Relaxed crystal structures

Ta5Si3B (P63/mcm), relaxed in PBE:
{"group": "P6_3/mcm", "cell": {"a": 7.613, "c": 5.293}, "sites": [["Ta", "4d", "1/3", "2/3", 0], ["Ta", "6g", 0.247, 0, 0.25], ["Si", "6g", 0.5974, 0, 0.25], ["B", "2b", 0, 0, 0]]}

Ta4WSiB2 (I4/mcm), relaxed in PBE:
{"group": "I4/mcm", "cell": {"a": 6.18, "c": 11.574}, "sites": [["W", "4c", 0, 0, 0], ["Ta", "16l", 0.1673, 0.6673, 0.1393], ["Si", "4a", 0, 0, 0.25], ["B", "8h", 0.3804, 0.8804, 0]]}

Ta4OsSiB2 (I4/mcm), relaxed in PBE:
{"group": "I4/mcm", "cell": {"a": 6.101, "c": 11.633}, "sites": [["Os", "4c", 0, 0, 0], ["Ta", "16l", 0.1662, 0.6662, 0.1414], ["Si", "4a", 0, 0, 0.25], ["B", "8h", 0.3798, 0.8798, 0]]}

Ta4CrSiB2 (I4/mcm), no spin, relaxed in PBE:
{"group": "I4/mcm", "cell": {"a": 6.072, "c": 11.511}, "sites": [["Cr", "4c", 0, 0, 0], ["Ta", "16l", 0.1697, 0.6697, 0.1369], ["Si", "4a", 0, 0, 0.25], ["B", "8h", 0.3789, 0.8789, 0]]}

Ta2Os5SiB2 (P4/mbm), relaxed in PBE:
{"group": "P4/mbm", "cell": {"a": 9.348, "c": 2.965}, "sites": [["Ta", "4g", 0.3225, 0.8225, 0], ["Si", "2a", 0, 0, 0], ["Os", "8j", 0.2109, 0.0662, 0.5], ["Os", "2c", 0, 0.5, 0.5], ["B", "4g", 0.125, 0.625, 0]]}

Ta3Os5B2 (P4/mbm), relaxed in PBE:
{"group": "P4/mbm", "cell": {"a": 9.542, "c": 3.017}, "sites": [["Ta", "4g", 0.3229, 0.8229, 0], ["Ta", "2a", 0, 0, 0], ["Os", "8j", 0.2188, 0.0717, 0.5], ["Os", "2c", 0, 0.5, 0.5], ["B", "4g", 0.1209, 0.6209, 0]]}

Sc2Ir5SiB2 (P4/mbm), relaxed in PBE:
{"group": "P4/mbm", "cell": {"a": 9.235, "c": 3.126}, "sites": [["Sc", "4g", 0.3246, 0.8246, 0], ["Si", "2a", 0, 0, 0], ["Ir", "8j", 0.2125, 0.0702, 0.5], ["Ir", "2c", 0, 0.5, 0.5], ["B", "4g", 0.1238, 0.6238, 0]]}

Ta2Os5SiB (Pmc21), relaxed in PBE:
{"group": "Pmc2_1", "cell": {"a": 2.97, "b": 9.207, "c": 9.208}, "sites": [["Ta", "2a", 0, 0.0739, 0.8225], ["Ta", "2a", 0, 0.431, 0.1798], ["Si", "2a", 0, 0.7417, 0.0034], ["Os", "2b", 0.5, 0.7428, 0.4942], ["Os", "2b", 0.5, 0.9606, 0.0659], ["Os", "2b", 0.5, 0.5348, 0.9343], ["Os", "2b", 0.5, 0.6811, 0.2128], ["Os", "2b", 0.5, 0.8152, 0.7883], ["B", "2a", 0, 0.8657, 0.6157]]}

Ta3Os4SiB2 (P4/mbm), relaxed in PBE:
{"group": "P4/mbm", "cell": {"a": 9.417, "c": 3.021}, "sites": [["Ta", "4g", 0.3204, 0.8204, 0], ["Si", "2a", 0, 0, 0], ["Os", "8j", 0.2089, 0.064, 0.5], ["Ta", "2c", 0, 0.5, 0.5], ["B", "4g", 0.1323, 0.6323, 0]]}

W2Os5SiB2 (P4/mbm), relaxed in PBE:
{"group": "P4/mbm", "cell": {"a": 9.357, "c": 2.885}, "sites": [["W", "4g", 0.3196, 0.8196, 0], ["Si", "2a", 0, 0, 0], ["Os", "8j", 0.2098, 0.0603, 0.5], ["Os", "2c", 0, 0.5, 0.5], ["B", "4g", 0.1264, 0.6264, 0]]}
